Relaxed structures from a DFT study of P at the (11-22)[1-100] symmetric tilt grain boundary in hcp Ru

They can include metastable forms and reference structures, such as a clean host or a free molecule. Learned potentials proposed many of the starting structures, and made any amorphous part.

A bicrystal and its third vector (PRu175), relaxed in r2SCAN:
176
Lattice="9.3673 5.0477 -0.0003 0 10.0955 0.002 -0.0035 0.005 25.3602" pbc="T T T"
Ru 0.764 2.331 0
Ru 1.58 4.854 0.003
Ru 6.264 4.852 -0.001
Ru 5.449 7.376 0
Ru 1.58 9.901 0
Ru 6.264 9.9 0.002
Ru 5.447 12.424 0
Ru 3.917 5.588 1.25
Ru 8.6 5.588 1.249
Ru 3.112 8.112 1.248
Ru 7.794 8.112 1.25
Ru 8.601 10.636 1.249
Ru 3.112 3.064 1.25
Ru 3.916 10.635 1.251
Ru 7.795 13.158 1.251
Ru 1.581 1.25 2.326
Ru 0.763 3.773 2.325
Ru 5.447 3.774 2.321
Ru 1.581 6.297 2.32
Ru 6.266 6.298 2.325
Ru 0.765 8.823 2.324
Ru 5.445 8.822 2.323
Ru 6.265 11.344 2.323
Ru 3.119 4.496 3.506
Ru 7.803 4.497 3.503
Ru 3.907 7.021 3.507
Ru 8.592 7.02 3.506
Ru 3.12 9.545 3.506
Ru 7.805 9.544 3.507
Ru 3.91 12.068 3.507
Ru 8.593 12.07 3.506
Ru 1.562 2.691 4.622
Ru 0.783 5.218 4.619
Ru 5.464 5.215 4.621
Ru 1.564 7.742 4.623
Ru 6.244 7.739 4.622
Ru 0.784 10.264 4.626
Ru 5.467 10.264 4.621
Ru 6.248 12.788 4.623
Ru 3.906 3.432 5.786
Ru 3.123 5.949 5.791
Ru 7.806 5.956 5.787
Ru 3.907 8.476 5.781
Ru 8.592 8.481 5.787
Ru 3.122 11.006 5.784
Ru 7.805 11.006 5.784
Ru 8.59 13.529 5.784
Ru 0.779 1.623 6.897
Ru 1.562 4.145 6.905
Ru 6.249 4.139 6.9
Ru 0.78 6.666 6.909
Ru 5.465 6.662 6.906
Ru 1.562 9.188 6.917
Ru 6.251 9.187 6.902
Ru 5.464 11.712 6.904
Ru 3.127 2.357 8.059
Ru 3.901 4.881 8.068
Ru 8.59 4.882 8.066
Ru 3.124 7.402 8.065
Ru 7.81 7.404 8.063
Ru 3.905 9.928 8.064
Ru 8.586 9.925 8.063
Ru 7.806 12.445 8.071
Ru 0.783 3.07 9.215
Ru 5.457 3.077 9.181
Ru 1.566 5.589 9.194
Ru 6.271 5.604 9.191
Ru 0.778 8.121 9.185
Ru 5.459 8.123 9.177
Ru 1.587 10.635 9.162
Ru 6.242 10.646 9.19
Ru 3.084 3.794 10.384
Ru 3.917 6.31 10.36
Ru 8.574 6.318 10.364
Ru 3.107 8.827 10.365
Ru 7.785 8.85 10.362
Ru 3.911 11.367 10.35
Ru 8.609 11.364 10.371
Ru 7.792 13.893 10.36
P 1.663 1.896 11.313
Ru 0.742 4.515 11.427
Ru 5.455 4.513 11.437
Ru 1.569 7.032 11.438
Ru 6.254 7.04 11.432
Ru 0.79 9.572 11.446
Ru 5.445 9.552 11.433
Ru 6.259 12.085 11.43
Ru 3.954 2.732 12.713
Ru 7.773 5.241 12.685
Ru 3.098 5.251 12.678
Ru 3.92 7.755 12.696
Ru 8.578 7.767 12.693
Ru 3.139 10.272 12.671
Ru 7.769 10.297 12.69
Ru 8.589 12.821 12.686
Ru 1.566 1.999 13.749
Ru 0.749 4.534 13.93
Ru 5.459 4.52 13.928
Ru 1.567 7.041 13.935
Ru 6.258 7.049 13.928
Ru 0.764 9.56 13.928
Ru 5.438 9.563 13.93
Ru 6.257 12.096 13.932
Ru 3.085 3.79 14.983
Ru 3.914 6.321 15.005
Ru 8.593 6.333 14.994
Ru 3.101 8.847 15.012
Ru 7.778 8.864 15.011
Ru 3.906 11.376 14.997
Ru 8.596 11.383 15.005
Ru 7.783 13.905 15.01
Ru 0.779 3.079 16.139
Ru 5.449 3.086 16.179
Ru 1.559 5.609 16.178
Ru 6.248 5.61 16.181
Ru 0.773 8.137 16.181
Ru 5.45 8.132 16.182
Ru 1.567 10.668 16.157
Ru 6.238 10.658 16.183
Ru 3.113 2.366 17.29
Ru 3.893 4.887 17.295
Ru 8.58 4.891 17.295
Ru 3.116 7.412 17.295
Ru 7.804 7.41 17.296
Ru 3.896 9.939 17.299
Ru 8.586 9.926 17.29
Ru 7.799 12.459 17.299
Ru 0.774 1.628 18.448
Ru 1.557 9.205 18.45
Ru 1.555 4.15 18.453
Ru 6.241 4.15 18.457
Ru 0.773 6.675 18.457
Ru 5.457 6.673 18.458
Ru 6.242 9.197 18.458
Ru 5.457 11.72 18.458
Ru 3.899 3.441 19.575
Ru 3.114 5.963 19.577
Ru 7.799 5.965 19.577
Ru 3.899 8.488 19.575
Ru 8.583 8.487 19.575
Ru 3.114 11.014 19.579
Ru 7.799 11.012 19.576
Ru 8.582 13.537 19.577
Ru 1.555 2.703 20.736
Ru 0.774 5.226 20.737
Ru 5.458 5.225 20.739
Ru 6.239 7.749 20.741
Ru 1.556 7.75 20.739
Ru 0.776 10.274 20.737
Ru 5.458 10.275 20.74
Ru 6.24 12.798 20.741
Ru 3.113 4.505 21.854
Ru 7.797 4.508 21.855
Ru 3.901 7.031 21.856
Ru 8.586 7.03 21.854
Ru 3.113 9.555 21.854
Ru 7.797 9.554 21.856
Ru 3.901 12.079 21.857
Ru 8.585 12.078 21.854
Ru 1.575 1.26 23.037
Ru 0.756 3.782 23.036
Ru 5.438 3.785 23.036
Ru 1.575 6.308 23.037
Ru 6.259 6.308 23.037
Ru 0.756 8.833 23.036
Ru 5.439 8.831 23.037
Ru 6.258 11.356 23.038
Ru 3.104 3.075 24.112
Ru 3.909 5.598 24.111
Ru 8.593 5.598 24.113
Ru 3.105 8.123 24.111
Ru 7.789 8.123 24.112
Ru 3.91 10.647 24.112
Ru 8.594 10.646 24.111
Ru 7.788 13.168 24.111
Ru 0.759 7.383 25.358

A bicrystal and its third vector (PRu43), relaxed in r2SCAN:
44
Lattice="4.6836 0 0.0008 0 5.0477 0.0048 0.0043 0.024 25.2964" pbc="T T T"
Ru 3.918 0.54 1.248
Ru 3.112 3.064 1.249
Ru 1.582 1.248 2.323
Ru 0.766 3.775 2.324
Ru 3.909 1.977 3.505
Ru 3.122 4.496 3.507
Ru 0.786 0.17 4.619
Ru 1.564 2.693 4.622
Ru 3.124 0.907 5.789
Ru 3.908 3.438 5.781
Ru 0.782 1.627 6.897
Ru 1.563 4.144 6.918
Ru 3.127 2.348 8.053
Ru 3.904 4.884 8.058
Ru 1.593 0.541 9.166
Ru 0.777 3.073 9.216
Ru 3.877 1.265 10.348
Ru 3.085 3.786 10.372
P 1.65 1.91 11.328
Ru 0.749 4.565 11.396
Ru 3.114 0.191 12.645
Ru 3.962 2.736 12.688
Ru 1.598 2.05 13.742
Ru 0.774 4.571 13.892
Ru 3.907 1.318 14.947
Ru 3.107 3.829 14.959
Ru 1.581 0.609 16.107
Ru 0.789 3.123 16.094
Ru 3.131 2.396 17.237
Ru 3.911 4.917 17.234
Ru 0.791 1.664 18.388
Ru 1.572 4.191 18.387
Ru 3.13 0.951 19.514
Ru 3.914 3.475 19.511
Ru 0.791 0.214 20.671
Ru 1.573 2.737 20.673
Ru 3.918 2.018 21.789
Ru 3.132 4.542 21.792
Ru 1.592 1.295 22.973
Ru 0.773 3.82 22.972
Ru 3.928 0.587 24.046
Ru 3.121 3.111 24.047
Ru 0.77 2.355 25.294
Ru 1.584 4.879 25.298
